Relaxed point defects in MgZn4Se5 (P3m1)

Each is one defect in a periodic cell, named by the atoms that it adds and removes. Nearby atoms may have rearranged, and its site needn't be the most stable one. Unless it was free, the lattice is the bulk crystal's, which may come from another functional.

Mg in place of one Se atom (Mg19Se89Zn72, charge -1, atomic moments summing to 0.5 μB), relaxed in r2SCAN:
180
Lattice="12.1139 0 0 6.0569 10.4909 0 0 0 33.2067" pbc="T T T"
Se 4.032 2.317 0.934
Se 8.068 2.319 0.933
Se 12.108 2.312 0.932
Se 6.051 5.808 0.933
Se 10.094 5.807 0.933
Se 14.124 5.807 0.933
Se 8.073 9.308 0.931
Se 12.105 9.304 0.934
Se 16.146 9.304 0.932
Zn 4.029 2.32 3.381
Zn 8.065 2.322 3.381
Zn 12.106 2.318 3.38
Zn 6.047 5.813 3.379
Zn 10.089 5.813 3.38
Zn 14.123 5.814 3.38
Zn 8.067 9.314 3.38
Zn 12.103 9.311 3.38
Zn 16.143 9.311 3.379
Se 2.013 3.487 4.206
Se 6.05 3.488 4.207
Se 10.09 3.486 4.204
Se 4.032 6.983 4.201
Se 8.071 6.984 4.197
Se 12.108 6.984 4.205
Se 6.05 10.481 4.202
Se 10.089 10.483 4.203
Se 14.126 10.482 4.197
Mg 4.044 0.017 6.784
Mg 8.08 0.015 6.776
Mg 12.118 0.018 6.783
Mg 6.063 3.513 6.788
Mg 10.101 3.513 6.785
Mg 14.14 3.513 6.788
Mg 8.08 7.009 6.775
Mg 12.119 7.008 6.786
Mg 16.156 7.009 6.781
Se 4.046 2.348 7.724
Se 8.084 2.345 7.717
Se 12.121 2.35 7.722
Se 6.064 5.848 7.718
Se 10.098 5.847 7.718
Se 14.14 5.846 7.723
Se 8.082 9.341 7.711
Se 12.122 9.342 7.717
Se 16.156 9.343 7.712
Zn 4.039 2.343 10.189
Zn 8.077 2.34 10.179
Zn 12.114 2.347 10.187
Zn 6.057 5.849 10.18
Zn 10.09 5.845 10.18
Zn 14.135 5.844 10.188
Zn 8.074 9.335 10.172
Zn 12.114 9.337 10.179
Zn 16.151 9.337 10.174
Se 4.038 0.009 10.981
Se 8.08 0.013 10.987
Se 12.116 0.013 10.974
Se 6.066 3.52 10.976
Se 10.094 3.518 10.981
Se 14.139 3.516 10.986
Se 8.077 7.015 10.991
Se 12.113 7.011 10.983
Se 16.157 7.016 10.991
Zn 0.015 0.026 13.448
Zn 4.051 0.017 13.457
Zn 8.104 0.027 13.467
Zn 2.045 3.537 13.469
Zn 6.099 3.54 13.45
Zn 10.103 3.54 13.459
Zn 8.087 7.048 13.472
Zn 12.119 7.033 13.46
Zn 16.174 7.05 13.471
Se 4.083 2.354 14.201
Se 12.122 2.363 14.207
Se 14.146 5.881 14.24
Se 8.097 2.357 14.258
Se 6.07 5.865 14.269
Se 10.099 5.868 14.268
Se 8.081 9.372 14.288
Se 12.13 9.357 14.262
Se 16.176 9.367 14.29
Zn 4.115 2.331 16.664
Zn 12.146 2.291 16.673
Zn 8.116 2.35 16.737
Zn 14.155 5.919 16.716
Zn 12.118 9.355 16.743
Zn 6.064 5.875 16.754
Zn 10.081 5.864 16.752
Zn 7.992 9.443 16.79
Zn 16.24 9.423 16.795
Se 2.09 3.539 17.297
Se 4.052 0.034 17.549
Se 8.085 0.025 17.548
Se 6.103 3.533 17.512
Se 10.139 3.527 17.526
Se 12.119 7.022 17.544
Se 16.163 7.049 17.56
Se 8.077 7.07 17.551
Se 12.113 0.108 17.701
Zn 1.995 2.776 19.579
Zn 4.089 0.014 20.044
Zn 6.178 3.534 19.976
Zn 10.138 3.566 19.985
Zn 12.131 7.016 20.022
Zn 16.137 7.064 20.037
Zn 8.01 7.187 20.023
Zn 14.209 10.445 20.031
Zn 12.637 1.153 20.664
Se 8.164 2.331 20.784
Se 4.198 2.358 20.764
Se 14.065 5.704 20.783
Se 6.059 5.865 20.791
Se 10.038 5.928 20.81
Se 12.148 9.325 20.814
Se 16.211 9.351 20.821
Se 8.046 9.512 20.838
Mg 12.467 3.701 21.493
Zn 11.734 1.666 22.942
Zn 3.996 2.322 23.203
Zn 8.054 2.301 23.239
Zn 6.051 5.783 23.234
Zn 16.053 9.181 23.214
Zn 8.084 9.262 23.246
Zn 10.058 5.743 23.27
Zn 14.136 5.784 23.255
Zn 12.08 9.293 23.26
Se 14.012 3.397 23.928
Se 10.099 3.386 24.058
Se 6.03 3.456 24.051
Se 4.011 6.885 24.094
Se 8.076 6.925 24.08
Se 12.089 6.942 24.063
Se 14.103 10.449 24.078
Se 10.073 10.476 24.072
Se 5.997 10.146 24.235
Zn 14.077 3.442 26.403
Zn 10.068 3.44 26.496
Zn 6.042 3.466 26.498
Zn 4.014 6.939 26.542
Zn 8.075 6.952 26.526
Zn 12.097 6.953 26.513
Zn 10.089 10.464 26.512
Zn 14.111 10.453 26.521
Zn 6.03 10.398 26.625
Se 3.994 2.313 27.293
Se 8.045 2.288 27.346
Se 12.091 2.27 27.326
Se 6.046 5.787 27.346
Se 10.085 5.766 27.342
Se 14.1 5.75 27.314
Se 12.092 9.279 27.345
Se 8.09 9.271 27.368
Se 16.093 9.256 27.385
Zn 3.999 2.286 29.743
Zn 8.045 2.279 29.792
Zn 12.088 2.271 29.77
Zn 6.034 5.776 29.794
Zn 10.074 5.769 29.789
Zn 14.099 5.759 29.764
Zn 8.06 9.264 29.802
Zn 12.084 9.276 29.793
Zn 16.107 9.259 29.817
Se 1.992 3.44 30.615
Se 6.021 3.444 30.611
Se 10.075 3.441 30.619
Se 4.005 6.926 30.625
Se 8.059 6.937 30.631
Se 12.096 6.944 30.616
Se 6.032 10.434 30.621
Se 14.101 10.446 30.636
Se 10.073 10.457 30.619
Mg 2.011 3.475 33.187
Mg 6.047 3.477 33.182
Mg 10.088 3.474 33.188
Mg 4.028 6.969 33.194
Mg 8.072 6.971 33.199
Mg 12.108 6.973 33.186
Mg 6.05 10.47 33.19
Mg 10.09 10.477 33.189
Mg 14.122 10.473 33.203

Zn in place of one Se atom (Mg18Se89Zn73, charge +2), relaxed in r2SCAN:
180
Lattice="12.1139 0 0 6.0569 10.4909 0 0 0 33.2067" pbc="T T T"
Se 4.043 2.336 0.915
Se 8.082 2.336 0.915
Se 12.119 2.336 0.916
Se 6.062 5.833 0.915
Se 10.1 5.833 0.914
Se 14.138 5.832 0.915
Se 8.081 9.329 0.914
Se 12.12 9.33 0.911
Se 16.158 9.33 0.915
Zn 4.036 2.327 3.342
Zn 8.07 2.328 3.341
Zn 12.11 2.328 3.343
Zn 6.053 5.825 3.343
Zn 10.09 5.827 3.341
Zn 14.129 5.827 3.342
Zn 8.073 9.32 3.341
Zn 12.111 9.323 3.338
Zn 16.147 9.321 3.342
Se 8.075 -0.001 4.18
Se 2.019 3.497 4.178
Se 6.056 3.497 4.183
Se 10.093 3.497 4.178
Se 4.038 6.993 4.183
Se 8.074 6.993 4.185
Se 12.113 6.994 4.178
Se 6.057 10.489 4.178
Se 10.094 10.489 4.178
Mg 4.049 0.003 6.726
Mg 8.083 0.006 6.728
Mg 2.044 3.514 6.723
Mg 6.065 3.507 6.733
Mg 10.087 3.515 6.723
Mg 4.051 6.999 6.734
Mg 8.078 6.998 6.735
Mg 12.121 7.006 6.726
Mg 6.066 10.48 6.723
Se 4.049 2.336 7.703
Se 8.086 2.338 7.708
Se 12.123 2.34 7.671
Se 6.065 5.834 7.716
Se 10.105 5.839 7.706
Se 14.14 5.84 7.703
Se 8.087 9.333 7.707
Se 12.124 9.334 7.703
Se 16.162 9.334 7.708
Zn 4.076 2.302 10.115
Zn 8.036 2.306 10.119
Zn 12.123 2.34 10.053
Zn 6.052 5.824 10.135
Zn 10.096 5.876 10.119
Zn 14.127 5.875 10.115
Zn 8.118 9.302 10.12
Zn 12.114 9.324 10.12
Zn 16.111 9.304 10.12
Se 2.027 3.503 10.944
Se 0.007 0.01 10.956
Se 8.075 -0.001 10.97
Se 6.058 3.499 10.987
Se 10.103 3.502 10.953
Se 4.041 6.995 10.986
Se 8.072 6.992 10.986
Se 12.115 7.003 10.968
Se 10.103 10.488 10.967
Zn 12.113 2.334 13.094
Zn 9.795 3.682 13.349
Zn 6.066 10.132 13.349
Zn 6.059 3.508 13.435
Zn 2.294 3.658 13.353
Zn 4.047 6.993 13.435
Zn 8.075 6.995 13.434
Zn 12.118 7.028 13.401
Zn 10.123 10.481 13.4
Zn 14.121 10.487 13.402
Se 4.047 2.307 14.285
Se 8.067 2.312 14.289
Se 6.059 5.83 14.261
Se 10.111 5.862 14.291
Se 14.116 5.852 14.285
Se 8.112 9.323 14.292
Se 12.121 9.333 14.264
Se 16.128 9.327 14.289
Zn 6.047 5.82 16.738
Zn 12.11 9.323 16.741
Zn 4.049 2.298 16.782
Zn 8.042 2.306 16.785
Zn 10.091 5.859 16.781
Zn 14.111 5.854 16.781
Zn 8.101 9.302 16.782
Zn 16.115 9.304 16.785
Zn 12.103 2.324 17.419
Se 2.049 3.515 17.559
Se 6.047 3.499 17.562
Se 10.048 3.522 17.56
Se 4.036 6.981 17.563
Se 8.06 6.983 17.567
Se 12.106 7.006 17.566
Se 6.055 10.436 17.56
Se 10.1 10.477 17.566
Se 14.122 10.483 17.565
Zn 4.046 0 20.06
Zn 8.078 0.002 20.059
Zn 2.051 3.517 20.08
Zn 6.059 3.503 20.057
Zn 10.067 3.519 20.081
Zn 4.044 6.994 20.058
Zn 8.074 6.994 20.06
Zn 12.117 7.004 20.06
Zn 6.06 10.458 20.082
Se 4.044 2.327 20.829
Se 8.07 2.329 20.829
Se 12.114 2.332 20.795
Se 6.057 5.828 20.827
Se 10.097 5.839 20.829
Se 14.132 5.837 20.829
Se 8.085 9.323 20.829
Se 12.117 9.328 20.829
Se 16.146 9.322 20.829
Zn 4.037 2.326 23.312
Zn 8.067 2.326 23.311
Zn 12.107 2.326 23.311
Zn 6.051 5.824 23.309
Zn 10.09 5.829 23.312
Zn 14.129 5.828 23.312
Zn 8.075 9.319 23.312
Zn 12.109 9.322 23.311
Zn 16.143 9.319 23.312
Se 6.054 3.496 24.083
Se 10.091 3.496 24.073
Se 14.129 3.494 24.073
Se 4.036 6.991 24.083
Se 8.072 6.991 24.083
Se 12.112 6.993 24.083
Se 6.054 10.488 24.073
Se 10.093 10.489 24.083
Se 14.13 10.489 24.083
Zn 0.004 0.006 26.551
Zn 4.041 0.003 26.556
Zn 8.08 0.003 26.556
Zn 2.021 3.499 26.551
Zn 6.061 3.5 26.556
Zn 10.101 3.5 26.551
Zn 4.042 6.997 26.556
Zn 8.079 6.997 26.555
Zn 12.118 6.997 26.556
Se 4.037 2.333 27.34
Se 8.08 2.333 27.339
Se 12.115 2.332 27.341
Se 6.058 5.829 27.341
Se 10.096 5.828 27.34
Se 14.134 5.827 27.34
Se 8.076 9.326 27.339
Se 12.115 9.326 27.341
Se 16.155 9.327 27.34
Zn 4.031 2.325 29.801
Zn 8.069 2.325 29.801
Zn 12.107 2.324 29.802
Zn 6.051 5.822 29.801
Zn 10.088 5.82 29.801
Zn 14.126 5.821 29.801
Zn 8.069 9.318 29.801
Zn 12.108 9.319 29.801
Zn 16.145 9.318 29.801
Se 6.053 3.493 30.614
Se 10.091 3.492 30.614
Se 14.129 3.492 30.613
Se 4.034 6.989 30.613
Se 8.073 6.99 30.614
Se 12.11 6.989 30.613
Se 10.091 10.487 30.613
Se 14.13 10.487 30.613
Se 18.167 10.486 30.613
Mg 0.004 0.004 33.183
Mg 4.041 0.004 33.183
Mg 8.081 0.004 33.183
Mg 2.023 3.5 33.183
Mg 6.061 3.5 33.183
Mg 10.099 3.5 33.183
Mg 4.042 6.997 33.183
Mg 8.08 6.997 33.183
Mg 12.118 6.996 33.183

Zn in place of one Se atom (Mg18Se89Zn73, charge -2), loosely relaxed in r2SCAN:
180
Lattice="12.1139 0 0 6.0569 10.4909 0 0 0 33.2067" pbc="T T T"
Se 4.035 2.334 0.942
Se 8.075 2.336 0.94
Se 12.113 2.331 0.938
Se 6.056 5.83 0.943
Se 10.099 5.829 0.939
Se 14.133 5.826 0.942
Se 8.078 9.33 0.938
Se 12.113 9.325 0.944
Se 16.154 9.323 0.94
Zn 4.03 2.326 3.382
Zn 8.068 2.327 3.381
Zn 12.107 2.325 3.38
Zn 6.049 5.822 3.383
Zn 10.09 5.821 3.381
Zn 14.126 5.821 3.382
Zn 8.069 9.321 3.381
Zn 12.107 9.319 3.384
Zn 16.146 9.318 3.381
Se 6.053 3.494 4.208
Se 10.092 3.493 4.206
Se 14.128 3.494 4.209
Se 8.074 6.992 4.202
Se 12.111 6.991 4.208
Se 16.148 6.991 4.208
Se 10.091 10.489 4.208
Se 14.131 10.489 4.203
Se 18.167 10.488 4.207
Mg 0.005 0.007 6.786
Mg 4.042 0.007 6.787
Mg 8.083 0.007 6.78
Mg 2.023 3.501 6.788
Mg 6.061 3.5 6.787
Mg 10.102 3.502 6.785
Mg 4.041 6.999 6.787
Mg 8.082 6.999 6.78
Mg 12.119 6.997 6.788
Se 4.043 2.338 7.72
Se 8.084 2.337 7.713
Se 12.12 2.337 7.72
Se 6.064 5.834 7.709
Se 10.099 5.834 7.714
Se 14.139 5.833 7.719
Se 8.082 9.33 7.713
Se 12.122 9.333 7.709
Se 16.157 9.333 7.713
Zn 4.036 2.329 10.19
Zn 8.075 2.329 10.181
Zn 12.111 2.33 10.19
Zn 6.056 5.83 10.176
Zn 10.09 5.828 10.182
Zn 14.13 5.827 10.189
Zn 8.072 9.322 10.181
Zn 12.114 9.327 10.176
Zn 16.152 9.325 10.18
Se 8.078 0.001 10.979
Se 2.019 3.498 10.982
Se 6.061 3.502 10.972
Se 10.093 3.5 10.979
Se 4.042 6.997 10.973
Se 8.075 6.995 10.981
Se 12.111 7.001 10.972
Se 6.058 10.49 10.98
Se 10.096 10.486 10.974
Zn 0.01 0.011 13.471
Zn 4.062 0.002 13.461
Zn 8.094 0.018 13.47
Zn 2.026 3.506 13.479
Zn 6.085 3.505 13.459
Zn 10.105 3.508 13.471
Zn 4.056 7.022 13.459
Zn 8.083 7.008 13.471
Zn 12.12 7.027 13.458
Se 4.064 2.332 14.222
Se 12.113 2.335 14.243
Se 10.107 5.845 14.241
Se 14.14 5.86 14.213
Se 8.092 9.338 14.245
Se 8.09 2.342 14.271
Se 6.061 5.833 14.25
Se 12.133 9.342 14.272
Se 16.162 9.339 14.263
Zn 4.09 2.309 16.713
Zn 6.046 5.824 16.748
Zn 10.101 5.814 16.733
Zn 14.141 5.891 16.701
Zn 8.051 9.348 16.741
Zn 12.099 2.321 16.756
Zn 8.115 2.359 16.782
Zn 12.134 9.342 16.775
Zn 16.202 9.347 16.771
Se 2.067 3.532 17.301
Se 6.072 3.498 17.547
Se 8.076 6.997 17.514
Se 12.119 7.011 17.545
Se 16.159 7.01 17.548
Se 10.103 10.49 17.548
Se 0.026 0.007 17.574
Se 8.109 0.018 17.55
Se 10.117 3.53 17.569
Zn 13.833 3.408 19.703
Zn 8.043 6.972 19.984
Zn 4.104 0.053 20.053
Zn 8.232 0.102 20.059
Zn 6.084 3.437 20.059
Zn 10.529 3.8 20.123
Zn 16.125 7.041 20.057
Zn 12.187 7.071 20.051
Zn 0.398 0.161 20.179
Se 3.963 2.392 20.748
Se 8.207 2.445 20.783
Se 6.044 5.815 20.793
Se 14.141 5.773 20.756
Se 12.23 9.418 20.795
Se 16.294 9.367 20.79
Zn 12.131 2.318 20.916
Se 10.1 6.048 20.86
Se 8.258 9.21 20.865
Zn 11.788 2.112 23.186
Zn 3.925 2.338 23.2
Zn 8.043 2.348 23.215
Zn 14.086 5.714 23.213
Zn 6.029 5.802 23.247
Zn 12.113 9.323 23.243
Zn 16.144 9.267 23.222
Zn 10.077 5.795 23.291
Zn 8.059 9.288 23.297
Se 13.986 3.402 24.028
Se 5.982 3.464 24.042
Se 16.094 6.929 24.048
Se 8.047 6.955 24.106
Se 12.111 6.984 24.063
Se 10.087 10.488 24.066
Se 14.137 10.489 24.057
Se 9.974 3.517 24.194
Se 6.024 10.342 24.2
Zn 14.1 3.477 26.443
Zn 4.041 0.005 26.5
Zn 8.074 -0.001 26.49
Zn 6.033 3.488 26.476
Zn 8.065 6.983 26.535
Zn 12.117 6.994 26.496
Zn 16.132 6.975 26.482
Zn 10.036 3.51 26.583
Zn 6.043 10.437 26.595
Se 4.009 2.33 27.334
Se 6.034 5.813 27.346
Se 14.115 5.801 27.335
Se 12.109 9.321 27.343
Se 8.021 2.31 27.371
Se 12.08 2.312 27.352
Se 10.094 5.846 27.376
Se 8.095 9.308 27.374
Se 16.109 9.287 27.371
Zn 4.006 2.316 29.766
Zn 8.037 2.31 29.796
Zn 12.085 2.309 29.774
Zn 6.033 5.807 29.782
Zn 10.078 5.824 29.798
Zn 14.108 5.802 29.767
Zn 8.069 9.305 29.796
Zn 12.095 9.309 29.779
Zn 16.118 9.293 29.796
Se 6.025 3.483 30.637
Se 10.07 3.485 30.63
Se 14.106 3.479 30.629
Se 8.052 6.977 30.643
Se 12.106 6.984 30.636
Se 16.13 6.966 30.636
Se 10.086 10.484 30.636
Se 14.111 10.475 30.646
Se 18.151 10.467 30.63
Mg 4.041 0.004 33.191
Mg 8.073 0 33.199
Mg 12.112 -0.001 33.185
Mg 6.052 3.499 33.191
Mg 10.093 3.497 33.185
Mg 14.129 3.496 33.184
Mg 4.035 6.99 33.191
Mg 8.075 6.994 33.198
Mg 12.118 6.996 33.19

Zn in place of one Se atom (Mg18Se89Zn73, charge +1, atomic moments summing to 0.5 μB), relaxed in r2SCAN:
180
Lattice="12.1139 0 0 6.0569 10.4909 0 0 0 33.2067" pbc="T T T"
Se 4.04 2.334 0.925
Se 8.08 2.334 0.925
Se 12.117 2.333 0.925
Se 6.06 5.83 0.923
Se 10.099 5.83 0.925
Se 14.136 5.829 0.925
Se 8.079 9.327 0.924
Se 12.118 9.328 0.922
Se 16.156 9.327 0.925
Zn 4.028 2.323 3.369
Zn 8.068 2.323 3.369
Zn 12.104 2.322 3.368
Zn 6.047 5.819 3.367
Zn 10.085 5.819 3.369
Zn 14.123 5.819 3.369
Zn 8.066 9.316 3.369
Zn 12.106 9.318 3.365
Zn 16.143 9.317 3.369
Se 6.05 3.49 4.191
Se 10.09 3.49 4.194
Se 14.125 3.49 4.194
Se 8.068 6.987 4.189
Se 12.108 6.989 4.188
Se 16.145 6.988 4.191
Se 10.089 10.485 4.189
Se 14.128 10.486 4.192
Se 18.164 10.486 4.195
Mg 8.078 0.002 6.757
Mg 6.051 3.494 6.756
Mg 10.09 3.496 6.76
Mg 14.124 3.492 6.759
Mg 8.067 6.989 6.754
Mg 12.111 6.995 6.753
Mg 16.146 6.99 6.756
Mg 10.093 10.489 6.753
Mg 18.167 10.486 6.76
Se 4.031 2.329 7.715
Se 8.072 2.334 7.715
Se 12.108 2.328 7.722
Se 6.05 5.825 7.711
Se 10.093 5.831 7.704
Se 14.127 5.825 7.714
Se 8.076 9.322 7.706
Se 12.115 9.328 7.704
Se 16.15 9.321 7.715
Zn 4.032 2.301 10.15
Zn 6.036 5.814 10.147
Zn 10.076 5.826 10.137
Zn 14.104 5.838 10.148
Zn 8.061 9.307 10.141
Zn 12.108 9.322 10.139
Zn 8.055 2.327 10.153
Zn 12.052 2.292 10.154
Zn 16.139 9.309 10.153
Se 6.036 3.488 10.974
Se 10.075 3.506 10.984
Se 14.103 3.481 10.959
Se 8.056 6.981 10.958
Se 12.094 6.997 10.964
Se 16.134 6.98 10.971
Se 6.052 10.467 10.991
Se 10.085 10.472 10.961
Se 14.13 10.49 10.959
Zn 2.305 3.676 13.321
Zn 8.118 0.033 13.4
Zn 6.087 3.509 13.419
Zn 10.066 3.68 13.439
Zn 4.058 7.019 13.415
Zn 8.055 6.988 13.397
Zn 12.106 7.054 13.399
Zn 10.13 10.465 13.396
Zn 6.175 10.383 13.453
Zn 12.018 2.28 14.038
Se 8.113 2.36 14.244
Se 16.179 9.341 14.246
Se 12.162 9.364 14.25
Se 4.052 2.31 14.254
Se 6.048 5.827 14.251
Se 10.088 5.943 14.268
Se 14.117 5.867 14.255
Se 8.16 9.27 14.266
Zn 4.054 2.306 16.725
Zn 8.048 2.311 16.704
Zn 6.048 5.821 16.714
Zn 10.095 5.882 16.717
Zn 14.119 5.857 16.724
Zn 8.121 9.295 16.715
Zn 12.123 9.332 16.715
Zn 16.119 9.307 16.703
Zn 12.094 2.319 17.228
Se 8.082 0.004 17.534
Se 2.039 3.511 17.525
Se 6.052 3.494 17.528
Se 10.057 3.534 17.527
Se 8.062 6.985 17.547
Se 12.117 7.009 17.542
Se 16.148 6.989 17.529
Se 6.067 10.439 17.526
Se 10.106 10.487 17.54
Zn 4.05 0.002 20.015
Zn 8.082 0.005 20.008
Zn 2.042 3.513 20.039
Zn 6.062 3.503 20.003
Zn 10.078 3.521 20.034
Zn 4.045 6.997 20.004
Zn 8.075 6.996 20.017
Zn 12.121 7.008 20.017
Zn 6.067 10.466 20.032
Se 4.047 2.331 20.813
Se 8.073 2.332 20.812
Se 12.114 2.331 20.78
Se 6.056 5.828 20.813
Se 10.099 5.843 20.818
Se 14.136 5.839 20.814
Se 8.089 9.323 20.818
Se 12.122 9.332 20.819
Se 16.15 9.323 20.812
Zn 4.032 2.325 23.292
Zn 8.07 2.326 23.29
Zn 12.108 2.326 23.274
Zn 6.049 5.82 23.289
Zn 10.089 5.825 23.295
Zn 14.127 5.824 23.293
Zn 8.072 9.318 23.295
Zn 12.111 9.322 23.295
Zn 16.147 9.318 23.29
Se 12.111 0.001 24.07
Se 6.054 3.493 24.076
Se 10.095 3.492 24.07
Se 14.126 3.492 24.071
Se 4.035 6.99 24.076
Se 8.071 6.989 24.076
Se 12.111 6.992 24.076
Se 10.093 10.488 24.076
Se 14.133 10.489 24.076
Zn 0.008 0.008 26.542
Zn 4.045 0.006 26.544
Zn 8.084 0.007 26.544
Zn 2.026 3.503 26.544
Zn 6.064 3.503 26.544
Zn 10.104 3.504 26.543
Zn 4.045 7.001 26.544
Zn 8.083 7 26.544
Zn 12.121 7.001 26.544
Se 4.042 2.335 27.335
Se 8.081 2.336 27.335
Se 12.118 2.335 27.334
Se 6.061 5.832 27.335
Se 10.099 5.832 27.335
Se 14.137 5.832 27.335
Se 8.08 9.329 27.335
Se 12.119 9.329 27.335
Se 16.157 9.329 27.335
Zn 4.03 2.323 29.795
Zn 8.069 2.323 29.795
Zn 12.107 2.322 29.795
Zn 6.05 5.82 29.795
Zn 10.088 5.819 29.795
Zn 14.126 5.819 29.795
Zn 8.069 9.317 29.795
Zn 12.107 9.317 29.795
Zn 16.145 9.316 29.795
Se 2.015 3.491 30.611
Se 6.053 3.491 30.611
Se 10.091 3.491 30.611
Se 4.034 6.988 30.611
Se 8.072 6.989 30.611
Se 12.11 6.989 30.611
Se 6.053 10.485 30.611
Se 10.091 10.485 30.611
Se 14.129 10.486 30.611
Mg 0.002 0.001 33.188
Mg 4.04 0.002 33.188
Mg 8.08 0.002 33.188
Mg 2.021 3.497 33.188
Mg 6.059 3.497 33.188
Mg 10.097 3.498 33.188
Mg 4.04 6.995 33.188
Mg 8.079 6.995 33.189
Mg 12.117 6.995 33.189

Zn in place of one Se atom (Mg18Se89Zn73, charge -1, atomic moments summing to 0.5 μB), loosely relaxed in r2SCAN:
180
Lattice="12.1139 0 0 6.0569 10.4909 0 0 0 33.2067" pbc="T T T"
Se 4.033 2.332 0.939
Se 8.072 2.333 0.938
Se 12.11 2.327 0.936
Se 6.054 5.825 0.938
Se 10.095 5.824 0.937
Se 14.127 5.823 0.937
Se 8.074 9.324 0.935
Se 12.11 9.322 0.938
Se 16.149 9.321 0.936
Zn 4.031 2.327 3.383
Zn 8.068 2.327 3.382
Zn 12.106 2.325 3.381
Zn 6.05 5.821 3.382
Zn 10.09 5.822 3.382
Zn 14.124 5.822 3.382
Zn 8.068 9.319 3.381
Zn 12.107 9.319 3.382
Zn 16.145 9.318 3.381
Se 6.053 3.494 4.209
Se 10.091 3.494 4.207
Se 14.128 3.494 4.207
Se 8.073 6.99 4.203
Se 12.11 6.991 4.21
Se 16.147 6.99 4.205
Se 10.091 10.488 4.205
Se 14.13 10.489 4.204
Se 18.166 10.488 4.205
Mg 0.008 0.008 6.784
Mg 4.045 0.009 6.782
Mg 8.085 0.009 6.781
Mg 2.026 3.504 6.786
Mg 6.064 3.503 6.788
Mg 10.103 3.504 6.785
Mg 4.046 7.001 6.783
Mg 8.084 7.001 6.781
Mg 12.122 7.002 6.789
Se 4.046 2.339 7.724
Se 8.086 2.339 7.721
Se 12.123 2.34 7.723
Se 6.067 5.838 7.719
Se 10.102 5.837 7.721
Se 14.143 5.837 7.722
Se 8.085 9.333 7.719
Se 12.123 9.337 7.718
Se 16.161 9.334 7.718
Zn 4.037 2.332 10.184
Zn 8.079 2.332 10.18
Zn 12.114 2.332 10.184
Zn 6.058 5.832 10.178
Zn 10.092 5.831 10.18
Zn 14.136 5.831 10.181
Zn 8.076 9.326 10.177
Zn 12.116 9.331 10.176
Zn 16.152 9.328 10.177
Se 0.004 0.001 10.983
Se 4.041 0.002 10.986
Se 8.081 0.004 10.99
Se 2.022 3.503 10.987
Se 6.063 3.503 10.978
Se 10.098 3.504 10.986
Se 4.046 7.003 10.984
Se 8.077 7.001 10.987
Se 12.117 7.003 10.97
Zn 6.082 3.517 13.45
Zn 12.13 7.037 13.438
Zn 0.02 0.015 13.457
Zn 4.051 0.018 13.463
Zn 8.103 0.022 13.467
Zn 2.035 3.518 13.467
Zn 10.115 3.522 13.464
Zn 4.065 7.03 13.46
Zn 8.087 7.027 13.465
Se 4.063 2.349 14.245
Se 12.126 2.341 14.245
Se 10.114 5.864 14.238
Se 14.145 5.868 14.219
Se 8.093 2.352 14.257
Se 6.071 5.843 14.258
Se 8.087 9.349 14.278
Se 16.175 9.349 14.279
Se 12.131 9.355 14.262
Zn 4.075 2.336 16.723
Zn 8.081 2.344 16.739
Zn 12.11 2.32 16.728
Zn 6.058 5.827 16.735
Zn 10.104 5.865 16.708
Zn 14.138 5.897 16.683
Zn 12.121 9.359 16.743
Zn 8.037 9.369 16.768
Zn 16.204 9.371 16.771
Se 14.155 3.55 17.376
Se 4.039 0.022 17.547
Se 10.109 3.545 17.481
Se 4.052 7.018 17.528
Se 8.075 7.012 17.522
Se 12.123 7.034 17.542
Se 8.095 0.023 17.553
Se 12.125 0.035 17.639
Se 6.072 3.504 17.557
Zn 13.785 3.689 19.768
Zn 10.628 3.831 19.891
Zn 4.025 0.1 20.032
Zn 8.161 0.126 20.042
Zn 4.052 7.011 20
Zn 8.066 6.978 19.985
Zn 12.143 7.148 20.028
Zn 6.08 3.449 20.053
Zn 0.135 -0.001 20.284
Se 3.878 2.445 20.735
Se 8.259 2.464 20.748
Se 6.056 5.818 20.8
Se 14.121 5.904 20.798
Se 10.124 5.998 20.834
Se 16.175 9.313 20.836
Se 12.154 9.474 20.802
Zn 12.153 2.285 20.9
Se 8.183 9.238 20.859
Zn 11.985 2.024 23.239
Zn 3.96 2.326 23.188
Zn 8.081 2.326 23.183
Zn 10.105 5.75 23.28
Zn 14.076 5.73 23.26
Zn 6.036 5.778 23.258
Zn 8.093 9.233 23.301
Zn 16.114 9.229 23.286
Zn 12.105 9.324 23.255
Se 6.022 3.436 24.027
Se 14.033 3.4 24.039
Se 10.074 3.439 24.115
Se 3.99 6.894 24.082
Se 8.075 6.903 24.096
Se 12.101 6.984 24.073
Se 10.08 10.483 24.068
Se 14.129 10.483 24.066
Se 6.042 10.27 24.197
Zn 4.035 0 26.516
Zn 6.041 3.478 26.478
Zn 10.068 3.477 26.538
Zn 14.104 3.465 26.477
Zn 4.017 6.96 26.531
Zn 8.074 6.965 26.538
Zn 12.109 6.985 26.523
Zn 14.124 10.488 26.513
Zn 6.046 10.422 26.608
Se 4.017 2.326 27.334
Se 6.043 5.799 27.342
Se 14.109 5.788 27.343
Se 12.103 9.314 27.343
Se 8.042 2.315 27.351
Se 12.093 2.289 27.351
Se 10.094 5.807 27.356
Se 8.095 9.291 27.368
Se 16.108 9.283 27.369
Zn 4.011 2.309 29.78
Zn 8.047 2.306 29.792
Zn 12.089 2.298 29.789
Zn 6.035 5.797 29.789
Zn 10.079 5.801 29.795
Zn 14.105 5.796 29.788
Zn 8.066 9.289 29.803
Zn 12.093 9.305 29.789
Zn 16.116 9.285 29.805
Se 6.032 3.473 30.628
Se 10.074 3.471 30.626
Se 14.11 3.47 30.626
Se 4.016 6.957 30.632
Se 8.058 6.961 30.633
Se 12.097 6.977 30.627
Se 6.037 10.456 30.625
Se 10.079 10.474 30.631
Se 14.111 10.471 30.637
Mg 4.036 0 33.196
Mg 6.05 3.494 33.193
Mg 10.091 3.492 33.192
Mg 14.126 3.492 33.192
Mg 8.073 6.988 33.199
Mg 12.111 6.991 33.192
Mg 16.146 6.986 33.197
Mg 14.127 10.49 33.201
Mg 18.166 10.486 33.191
